Relaxed structures from a DFT study of the aqueous cleavage of the Ta-O bond of TaO(OH)2-OTaO(OH)2 (a cluster model of Ta2O5) by two HF; 3 further explicit waters, its parts already together

They can include metastable forms and fragments. Learned potentials proposed many of the starting structures.

The reactants' complex (2 F, 12 H, 10 O and 2 Ta atoms, singlet), relaxed in B3LYP-D4 in a continuum of water:
26
pbc="F F F"
O -2.671 1.053 1.801
Ta -0.851 0.533 1.387
O -0.767 -1.029 2.472
O 0.026 1.749 2.589
O 0.674 0.196 0.273
Ta 1.883 0.123 -1.261
O 1.413 -1.632 -1.784
O 3.034 0.479 -2.761
O 3.406 0.228 -0.054
F -0.575 -2.88 -0.724
F -0.182 -3.475 1.489
O 0.722 1.617 -1.894
O -1.117 2.101 -0.162
O -1.873 -0.719 -0.176
H -0.559 -1.949 2.189
H -1.999 2.299 -0.514
H 3.384 1.178 -3.33
H 3.248 0.116 0.896
H -2.794 -0.957 0.019
H -0.343 -3.247 0.491
H 0.661 -2.151 -1.376
H 0.934 2.069 -2.724
H -0.473 2.016 -0.938
H -0.43 2.318 3.229
H -3.348 1.529 1.3
H -1.404 -1.564 -0.439

The products' complex (2 F, 12 H, 10 O and 2 Ta atoms, singlet), relaxed in B3LYP-D4 in a continuum of water:
26
pbc="F F F"
O -3.087 2.238 -0.462
Ta -2.285 0.584 0.133
O -1.091 -1.087 0.947
O -2.712 0.82 2.009
O -3.724 -0.623 -0.296
Ta 2.554 -0.59 -0.715
O 1.337 0.203 -2.051
O 1.864 0.614 0.728
O 1.112 -1.853 -0.147
F 3.859 0.735 -1.364
F 3.892 -1.073 0.651
O 3.31 -1.992 -1.826
O -0.468 1.764 0.718
O -1.238 0.268 -1.408
H -1.005 -1.184 1.907
H 0.44 1.312 0.709
H 2.173 0.536 1.643
H 1.026 -2.705 -0.6
H -0.277 0.226 -1.668
H -0.221 -1.396 0.519
H 1.58 0.971 -2.589
H 3.776 -2.808 -1.598
H -0.531 2.238 1.562
H -2.153 0.822 2.799
H -3.659 2.778 0.105
H -4.474 -0.797 0.294

An intermediate (2 F, 12 H, 10 O and 2 Ta atoms, singlet), relaxed in B3LYP-D4 in a continuum of water:
26
pbc="F F F"
O -1.444 1.08 -0.982
Ta -1.644 -0.336 0.724
O -3.494 -0.267 0.16
O -1.423 -1.869 -0.889
O 0.285 -0.399 0.523
Ta 1.898 -0.292 -0.51
O 1.08 1.196 -1.543
O 2.77 1.02 0.705
O 1.082 -1.778 -1.606
F 2.927 -1.648 0.474
F 3.356 -0.259 -1.837
O -1.855 -1.753 2.002
O -1.575 1.117 1.937
O 0.771 2.379 2.152
H -3.912 -0.068 -0.69
H 1.107 2.493 3.053
H 3.484 0.777 1.313
H -2.063 -1.893 -1.617
H 1.497 1.667 -2.279
H 1.546 -2.273 -2.297
H -0.493 -1.933 -1.283
H -2.029 0.972 -1.748
H -2.137 -2.659 1.805
H -0.714 1.61 2.087
H -0.505 1.219 -1.324
H 1.485 1.897 1.669

An intermediate (2 F, 12 H, 10 O and 2 Ta atoms, singlet), relaxed in B3LYP-D4 in a continuum of water:
26
pbc="F F F"
O -0.587 -3.178 -0.566
Ta 0.013 -1.703 0.504
O 0.356 -2.745 2.086
O 1.847 -1.573 -0.172
O -0.483 -0.247 -0.621
Ta -0.304 1.564 -1.337
O 1.771 0.659 -1.802
O 0.412 3.155 -2.154
O 0.529 2.068 0.415
F -0.71 0.832 -3.117
F -3.259 0.609 0.724
O -2.06 2.089 -0.902
O 0.558 -0.027 1.908
O -1.94 -1.318 1.324
H 0.43 -2.607 3.04
H 1.365 -0.15 2.432
H 1.248 3.5 -2.495
H 1.216 2.748 0.464
H -2.529 -0.462 1.068
H 2.534 1.254 -1.724
H 1.971 -0.135 -1.242
H -2.602 1.517 -0.245
H 0.635 0.86 1.426
H 2.615 -1.966 0.267
H -0.852 -3.123 -1.497
H -2.175 -1.624 2.213

An intermediate (2 F, 12 H, 10 O and 2 Ta atoms, singlet), relaxed in B3LYP-D4 in a continuum of water:
26
pbc="F F F"
O -0.919 1.397 2.159
Ta 1.081 0.649 1.467
O 2.537 -0.395 0.767
O 1.94 2.366 1.623
O 0.204 0.909 -0.187
Ta -1.469 0.673 -1.247
O -1.065 -1.324 -0.9
O -2.652 0.144 -2.722
O -2.628 1.03 0.059
F -1.191 2.463 -2.004
F 0.315 0.277 -2.919
O -0.11 -1.268 1.499
O 1.283 0.226 3.352
O 1.459 -1.462 -1.754
H 2.409 -0.822 -0.104
H 1.766 -2.21 -2.293
H -2.366 -0.249 -3.56
H 0.59 -1.731 -1.348
H -1.728 -1.96 -1.207
H 2.027 2.985 0.882
H 0.366 -2.061 1.789
H -1.257 1.108 3.021
H -0.528 -1.465 0.602
H 0.679 -0.105 4.03
H -1.658 1.298 1.494
H 0.913 -0.47 -2.498

An intermediate (2 F, 12 H, 10 O and 2 Ta atoms, singlet), relaxed in B3LYP-D4 in a continuum of water:
26
pbc="F F F"
O 1.833 0.534 -0.619
Ta 0.341 0.437 -1.81
O -1.339 -0.039 -2.65
O 1.345 0.461 -3.446
O -0.761 0.017 0.003
Ta -0.599 0.756 1.992
O 1.346 0.438 2.05
O -0.374 2.46 1.154
O -0.744 1.373 3.806
F -0.725 -1.203 2.404
F -2.562 0.668 1.915
O 0.685 -2.847 0.697
O -0.059 2.343 -1.612
O 0.684 -1.764 -1.694
H -2.154 -0.483 -2.381
H 1.07 0.189 -4.334
H 1.847 0.457 0.365
H -1.528 1.539 4.351
H 1.714 -0.37 2.439
H 0.087 -2.308 -2.233
H 0.192 -2.281 1.329
H 0.698 -2.176 -0.771
H -0.824 2.717 -2.077
H 1.581 -2.912 1.061
H -0.267 2.602 0.184
H -1.489 -0.609 -0.125

An intermediate (2 F, 12 H, 10 O and 2 Ta atoms, singlet), relaxed in B3LYP-D4 in a continuum of water:
26
pbc="F F F"
O -2.09 -0.83 -2.355
Ta -1.075 0.652 -1.635
O -1.707 2.084 -2.727
O -2.118 0.866 -0.064
O -0.069 -0.9 -0.166
Ta 0.443 -0.623 2.412
O -1.493 -0.206 2.281
O 0.746 -0.555 4.14
O 0.883 1.254 1.829
F 0.072 -2.54 2.142
F 2.27 -1.101 1.736
O 2.384 -1.355 -0.986
O 0.314 1.971 -0.549
O 0.505 0.219 -2.657
H -2.459 2.66 -2.517
H -1.962 0.526 0.86
H -2.924 -1.114 -1.951
H 1.702 1.664 2.145
H -1.978 0.073 3.072
H 1.349 -0.163 -2.361
H 0.819 -1.189 -0.545
H 2.618 -2.243 -1.299
H 0.55 1.716 0.417
H 2.687 -1.314 -0.055
H 1.152 2.15 -1.004
H -0.62 -1.702 -0.163
